Relaxed surfaces of ScZn11Pt4 (P4/mmm)

Miller indices refer to the conventional cell with roughly a = 5.4 Å, c = 7.8 Å. A slab's termination, or an adsorbate's site, needn't be the most stable one. Unless it was free, the lattice is the bulk crystal's, which may come from another functional.

A (101) slab (8 Pt, 2 Sc and 22 Zn atoms), relaxed in RPBE with the first 16 atoms held:
32
Lattice="5.5203 0 0 0 9.7648 0 0 0 21.7858" pbc="T T F"
Zn 1.4 1.03 9.76
Zn 4.12 1.03 9.76
Sc 0 3.523 9.771
Pt 2.76 3.523 9.771
Zn 1.4 6.016 9.782
Zn 4.12 6.016 9.782
Zn 0 8.406 9.771
Pt 2.76 8.406 9.771
Pt 0 1.963 12.048
Zn 2.76 1.963 12.048
Pt 0 6.845 12.048
Zn 2.76 6.845 12.048
Zn 1.4 9.257 12.004
Zn 4.12 9.257 12.004
Zn 1.4 4.433 12.092
Zn 4.12 4.433 12.092
Zn 2.76 0.2 7.303
Zn 1.368 2.6 7.303
Zn 4.152 2.6 7.303
Zn 2.76 5.051 7.381
Zn 1.344 7.519 7.417
Zn 4.176 7.519 7.417
Pt 0 5.048 7.594
Pt 0 0.216 7.669
Pt 2.76 0.47 14.139
Pt 2.76 5.284 14.178
Sc 0 0.396 14.478
Zn 1.423 2.935 14.463
Zn 4.097 2.935 14.463
Zn 0 5.292 14.542
Zn 1.426 7.618 14.484
Zn 4.094 7.618 14.484

A (101) slab (8 Pt, 2 Sc and 22 Zn atoms), relaxed in RPBE with the first 16 atoms held:
32
Lattice="5.5203 0 0 0 9.7648 0 0 0 21.7858" pbc="T T F"
Zn 2.76 0.2 6.053
Zn 1.368 2.6 6.053
Zn 4.152 2.6 6.053
Zn 2.76 5.051 6.131
Zn 1.344 7.519 6.167
Zn 4.176 7.519 6.167
Pt 0 5.048 6.344
Pt 0 0.216 6.419
Zn 1.4 1.03 8.51
Zn 4.12 1.03 8.51
Sc 0 3.523 8.521
Pt 2.76 3.523 8.521
Zn 1.4 6.016 8.532
Zn 4.12 6.016 8.532
Zn 0 8.406 8.521
Pt 2.76 8.406 8.521
Zn 2.76 2.045 10.706
Pt 0 6.792 10.692
Zn 2.76 6.924 10.809
Zn 1.351 9.257 10.81
Zn 4.17 9.257 10.81
Pt 0 1.906 10.912
Zn 1.355 4.425 10.874
Zn 4.165 4.425 10.874
Pt 2.76 0.561 12.847
Pt 2.76 5.329 12.913
Zn 1.436 2.964 13.209
Zn 4.084 2.964 13.209
Zn 1.408 7.644 13.236
Zn 4.112 7.644 13.236
Sc 0 0.431 13.321
Zn 0 5.314 13.3

A (101) slab (8 Pt, 2 Sc and 22 Zn atoms), relaxed in RPBE with the first 16 atoms held:
32
Lattice="5.5203 0 0 0 9.7648 0 0 0 21.7858" pbc="T T F"
Zn 0 5.292 5.994
Sc 0 0.396 6.058
Zn 1.423 2.935 6.073
Zn 4.097 2.935 6.073
Zn 1.426 7.618 6.052
Zn 4.094 7.618 6.052
Pt 2.76 0.47 6.397
Pt 2.76 5.284 6.357
Zn 1.4 4.433 8.444
Zn 4.12 4.433 8.444
Pt 0 1.963 8.488
Zn 2.76 1.963 8.488
Pt 0 6.845 8.488
Zn 2.76 6.845 8.488
Zn 1.4 9.257 8.532
Zn 4.12 9.257 8.532
Pt 2.76 3.514 10.635
Zn 0 8.386 10.734
Zn 1.433 1.059 10.764
Zn 4.087 1.059 10.764
Zn 1.433 6.035 10.787
Zn 4.087 6.035 10.787
Pt 2.76 8.432 10.76
Sc 0 3.539 10.888
Pt 0 0.244 12.826
Pt 0 5.092 12.996
Zn 2.76 4.985 13.138
Zn 1.338 7.546 13.121
Zn 4.182 7.546 13.121
Zn 2.76 0.196 13.222
Zn 1.378 2.59 13.324
Zn 4.142 2.59 13.324

A (101) slab with C added as an adsorbate (1 C, 16 Pt, 4 Sc and 44 Zn atoms), relaxed in RPBE with the first 32 atoms held:
65
Lattice="-11.0406 0 0 -5.5203 -9.7648 0 0 0 21.7858" pbc="T T F"
Zn -13.801 -9.565 6.053
Zn -8.28 -9.565 6.053
Zn -12.409 -7.164 6.053
Zn -9.672 -7.164 6.053
Zn -6.889 -7.164 6.053
Zn -4.152 -7.164 6.053
Zn -8.28 -4.714 6.131
Zn -2.76 -4.714 6.131
Zn -9.697 -2.246 6.167
Zn -6.864 -2.246 6.167
Zn -4.176 -2.246 6.167
Zn -1.344 -2.246 6.167
Pt -11.041 -4.717 6.344
Pt -5.52 -4.717 6.344
Pt -11.041 -9.548 6.419
Pt -5.52 -9.548 6.419
Zn -15.161 -8.735 8.51
Zn -12.441 -8.735 8.51
Zn -9.64 -8.735 8.51
Zn -6.92 -8.735 8.51
Pt -13.801 -6.242 8.521
Sc -11.041 -6.242 8.521
Pt -8.28 -6.242 8.521
Sc -5.52 -6.242 8.521
Zn -12.441 -3.748 8.532
Zn -9.64 -3.748 8.532
Zn -6.92 -3.748 8.532
Zn -4.12 -3.748 8.532
Zn -11.041 -1.359 8.521
Pt -8.28 -1.359 8.521
Zn -5.52 -1.359 8.521
Pt -2.76 -1.359 8.521
Zn -13.771 -7.685 10.695
Zn -8.306 -7.688 10.696
Pt -5.52 -2.987 10.661
Zn -9.603 -0.465 10.729
Zn -1.434 -0.467 10.729
Zn -8.274 -2.904 10.842
Zn -2.761 -2.904 10.84
Pt -11.038 -2.781 10.849
Zn -6.86 -0.543 10.79
Zn -4.178 -0.544 10.787
Pt -11.039 -7.877 10.902
Pt -5.521 -7.895 10.917
Zn -6.852 -5.354 10.875
Zn -4.181 -5.351 10.872
Zn -12.361 -5.294 10.907
Zn -9.711 -5.299 10.905
Pt -13.74 -9.214 12.803
Pt -8.344 -9.224 12.804
Pt -8.201 -4.575 12.949
Pt -2.836 -4.572 12.952
Sc -5.517 -9.728 13.227
Zn -6.985 -6.994 13.192
Zn -4.062 -6.986 13.19
Zn -12.407 -6.793 13.239
Zn -9.68 -6.789 13.238
Zn -6.724 -2.342 13.186
Zn -4.308 -2.344 13.174
C -11.037 -2.147 13.154
Sc -11.04 -9.431 13.305
Zn -11.044 -4.249 13.277
Zn -9.083 -2.036 13.449
Zn -5.521 -4.733 13.501
Zn -1.951 -2.031 13.456

A (101) slab with O added as an adsorbate (1 O, 16 Pt, 4 Sc and 44 Zn atoms), relaxed in RPBE with the first 32 atoms held:
65
Lattice="-11.0406 0 0 -5.5203 -9.7648 0 0 0 21.7858" pbc="T T F"
Zn -13.801 -9.565 6.053
Zn -8.28 -9.565 6.053
Zn -12.409 -7.164 6.053
Zn -9.672 -7.164 6.053
Zn -6.889 -7.164 6.053
Zn -4.152 -7.164 6.053
Zn -8.28 -4.714 6.131
Zn -2.76 -4.714 6.131
Zn -9.697 -2.246 6.167
Zn -6.864 -2.246 6.167
Zn -4.176 -2.246 6.167
Zn -1.344 -2.246 6.167
Pt -11.041 -4.717 6.344
Pt -5.52 -4.717 6.344
Pt -11.041 -9.548 6.419
Pt -5.52 -9.548 6.419
Zn -15.161 -8.735 8.51
Zn -12.441 -8.735 8.51
Zn -9.64 -8.735 8.51
Zn -6.92 -8.735 8.51
Pt -13.801 -6.242 8.521
Sc -11.041 -6.242 8.521
Pt -8.28 -6.242 8.521
Sc -5.52 -6.242 8.521
Zn -12.441 -3.748 8.532
Zn -9.64 -3.748 8.532
Zn -6.92 -3.748 8.532
Zn -4.12 -3.748 8.532
Zn -11.041 -1.359 8.521
Pt -8.28 -1.359 8.521
Zn -5.52 -1.359 8.521
Pt -2.76 -1.359 8.521
Zn -13.811 -7.714 10.681
Zn -8.27 -7.714 10.681
Pt -11.041 -2.963 10.706
Pt -5.52 -2.972 10.71
Zn -8.29 -2.821 10.819
Zn -2.751 -2.821 10.819
Zn -9.7 -0.495 10.839
Zn -6.874 -0.504 10.806
Zn -4.166 -0.504 10.806
Zn -1.341 -0.495 10.839
Pt -11.041 -7.854 10.896
Pt -5.52 -7.829 10.873
Zn -12.406 -5.346 10.853
Zn -9.675 -5.346 10.853
Zn -6.88 -5.324 10.871
Zn -4.16 -5.324 10.871
Pt -13.771 -9.162 12.82
Pt -8.311 -9.162 12.82
Pt -8.304 -4.413 12.913
Pt -2.737 -4.413 12.913
Zn -12.459 -6.778 13.215
Zn -9.622 -6.778 13.215
Zn -6.982 -6.807 13.175
Zn -4.059 -6.807 13.175
Zn -11.041 -4.401 13.15
Zn -6.816 -2.145 13.221
Zn -4.225 -2.145 13.221
Sc -11.041 -9.316 13.321
Zn -5.52 -4.521 13.291
Sc -5.52 -9.402 13.456
Zn -9.341 -2.061 13.462
Zn -1.7 -2.061 13.462
O -11.041 -1.361 14.259

A (101) slab with O added as an adsorbate (1 O, 16 Pt, 4 Sc and 44 Zn atoms), relaxed in RPBE with the first 32 atoms held:
65
Lattice="-11.0406 0 0 -5.5203 -9.7648 0 0 0 21.7858" pbc="T T F"
Zn -13.801 -9.565 6.053
Zn -8.28 -9.565 6.053
Zn -12.409 -7.164 6.053
Zn -9.672 -7.164 6.053
Zn -6.889 -7.164 6.053
Zn -4.152 -7.164 6.053
Zn -8.28 -4.714 6.131
Zn -2.76 -4.714 6.131
Zn -9.697 -2.246 6.167
Zn -6.864 -2.246 6.167
Zn -4.176 -2.246 6.167
Zn -1.344 -2.246 6.167
Pt -11.041 -4.717 6.344
Pt -5.52 -4.717 6.344
Pt -11.041 -9.548 6.419
Pt -5.52 -9.548 6.419
Zn -15.161 -8.735 8.51
Zn -12.441 -8.735 8.51
Zn -9.64 -8.735 8.51
Zn -6.92 -8.735 8.51
Pt -13.801 -6.242 8.521
Sc -11.041 -6.242 8.521
Pt -8.28 -6.242 8.521
Sc -5.52 -6.242 8.521
Zn -12.441 -3.748 8.532
Zn -9.64 -3.748 8.532
Zn -6.92 -3.748 8.532
Zn -4.12 -3.748 8.532
Zn -11.041 -1.359 8.521
Pt -8.28 -1.359 8.521
Zn -5.52 -1.359 8.521
Pt -2.76 -1.359 8.521
Pt -11.041 -2.974 10.688
Pt -5.52 -2.975 10.661
Pt -5.52 -7.875 10.799
Zn -13.816 -7.69 10.755
Zn -8.265 -7.69 10.755
Zn -8.276 -2.82 10.807
Zn -2.764 -2.82 10.807
Zn -9.707 -0.483 10.831
Zn -6.863 -0.495 10.79
Zn -4.178 -0.495 10.79
Zn -1.334 -0.483 10.831
Pt -11.041 -7.829 10.871
Zn -12.414 -5.318 10.859
Zn -9.667 -5.318 10.859
Zn -6.844 -5.384 10.958
Zn -4.197 -5.384 10.958
Pt -13.77 -9.233 12.83
Pt -8.312 -9.233 12.83
Pt -8.281 -4.369 12.92
Pt -2.759 -4.369 12.92
Zn -12.376 -6.739 13.208
Zn -9.705 -6.739 13.208
Zn -5.52 -4.241 13.212
Sc -11.041 -9.277 13.31
Zn -11.041 -4.308 13.251
Zn -9.627 -1.994 13.268
Zn -6.959 -2.012 13.252
Zn -4.081 -2.012 13.252
Zn -1.414 -1.994 13.268
Sc -5.52 -9.077 13.465
Zn -7.194 -6.709 13.496
Zn -3.846 -6.709 13.496
O -5.52 -7.394 14.365

A (101) slab (16 Pt, 4 Sc and 44 Zn atoms), relaxed in RPBE with the first 32 atoms held:
64
Lattice="-11.0406 0 0 -5.5203 -9.7648 0 0 0 21.7858" pbc="T T F"
Zn -13.801 -9.565 6.053
Zn -8.28 -9.565 6.053
Zn -12.409 -7.164 6.053
Zn -9.672 -7.164 6.053
Zn -6.889 -7.164 6.053
Zn -4.152 -7.164 6.053
Zn -8.28 -4.714 6.131
Zn -2.76 -4.714 6.131
Zn -9.697 -2.246 6.167
Zn -6.864 -2.246 6.167
Zn -4.176 -2.246 6.167
Zn -1.344 -2.246 6.167
Pt -11.041 -4.717 6.344
Pt -5.52 -4.717 6.344
Pt -11.041 -9.548 6.419
Pt -5.52 -9.548 6.419
Zn -15.161 -8.735 8.51
Zn -12.441 -8.735 8.51
Zn -9.64 -8.735 8.51
Zn -6.92 -8.735 8.51
Pt -13.801 -6.242 8.521
Sc -11.041 -6.242 8.521
Pt -8.28 -6.242 8.521
Sc -5.52 -6.242 8.521
Zn -12.441 -3.748 8.532
Zn -9.64 -3.748 8.532
Zn -6.92 -3.748 8.532
Zn -4.12 -3.748 8.532
Zn -11.041 -1.359 8.521
Pt -8.28 -1.359 8.521
Zn -5.52 -1.359 8.521
Pt -2.76 -1.359 8.521
Zn -13.801 -7.705 10.71
Zn -8.28 -7.705 10.71
Pt -11.041 -2.965 10.697
Pt -5.52 -2.968 10.694
Zn -8.278 -2.826 10.815
Zn -2.762 -2.826 10.815
Zn -9.69 -0.501 10.816
Zn -6.869 -0.5 10.816
Zn -4.171 -0.5 10.816
Zn -1.351 -0.501 10.816
Pt -5.52 -7.851 10.891
Pt -11.041 -7.847 10.892
Zn -12.395 -5.334 10.879
Zn -9.686 -5.334 10.879
Zn -6.876 -5.332 10.875
Zn -4.165 -5.332 10.875
Pt -13.799 -9.177 12.846
Pt -8.282 -9.177 12.846
Pt -8.279 -4.408 12.91
Pt -2.762 -4.408 12.91
Zn -12.479 -6.773 13.23
Zn -9.602 -6.773 13.23
Zn -6.949 -6.775 13.227
Zn -4.091 -6.775 13.227
Sc -11.041 -9.303 13.312
Sc -5.52 -9.308 13.308
Zn -11.041 -4.424 13.29
Zn -5.52 -4.417 13.283
Zn -9.64 -2.093 13.264
Zn -6.927 -2.088 13.266
Zn -4.114 -2.088 13.266
Zn -1.401 -2.093 13.264
